Tetragonal FrTl2Cl3 from first principles

The starting structure is a guess, made by putting other elements into another crystal's structure, with its cell estimated from like compounds, by learned potentials and a fit to DFT's volumes.

Our DFT code relaxed the cell in HSE06, with our DFT code's soft PAW datasets, plane waves to 480 eV, Gaussian smearing of 0.02 eV. That geometry also served for r2SCAN+SOC (our DFT code). A copy was also relaxed with r2SCAN (our DFT code) and the machine-learned potential PET-MAD-S 1.6.

Computing times, on virtual CPUs of a shared AMD EPYC server
Method | k-points | One run
HSE06 (our DFT code) | 5×5×5 | 67 s on 4 CPUs
HSE06 (VASP) | 3×3×3 | not given
r2SCAN (our DFT code) | 5×5×5 | 41 s on 1 CPU
mBEEF (VASP) | 5×5×5 | not given
r2SCAN+SOC (our DFT code) | 5×5×5 | 56 s on 1 CPU
N12-SX (VASP) | 3×3×3 | not given
PET-MAD-S 1.6 | n/a | under 1 s on 1 CPU
One run is the wall time to compute the 6-atom cell from scratch, at fixed geometry with those k-points, plus any analysis of its bands, orbitals and charges, which differs between methods. Semilocal runs correct the energies, forces and stresses of HSE06 (VASP) and N12-SX (VASP) for a coarse k-mesh, and a single run's time leaves them out.

data_FrTl2Cl3
_symmetry_space_group_name_H-M 'I4/mmm'
_symmetry_Int_Tables_number 139
_cell_length_a 4.82
_cell_length_b 4.82
_cell_length_c 20.14
_cell_angle_alpha 90
_cell_angle_beta 90
_cell_angle_gamma 90
loop_
_atom_site_label
_atom_site_fract_x
_atom_site_fract_y
_atom_site_fract_z
Cl1 0 0 0.5
Cl2 0 0 0.1774
Tl1 0 0 0.3293
Fr1 0 0 0

Fr has 6 Cl at 3.41 to 3.57 Å; Tl has 6 Cl at 3.06 to 3.44 Å.

Property | Method and value
Band gap (eV) | HSE06 gives 4.14, r2SCAN gives 3.56, r2SCAN+SOC gives 3.32
Formation energy (eV/atom) | HSE06 gives −1.365, r2SCAN gives −1.475, PET-MAD-S 1.6 gives −1.508
Volume per atom (Å³) | HSE06 gives 38.99, r2SCAN gives 37.80, PET-MAD-S 1.6 gives 37.53
Harmonic-mean electron mass (m_e) | r2SCAN gives 0.559
Harmonic-mean hole mass (m_e) | r2SCAN gives 0.84
Highest TO phonon at Γ (cm⁻¹) | PET-MAD-S 1.6 gives 135

In HSE06 the gap is direct.

At 0 K, PBEsol in our DFT code finds it unstable against strain.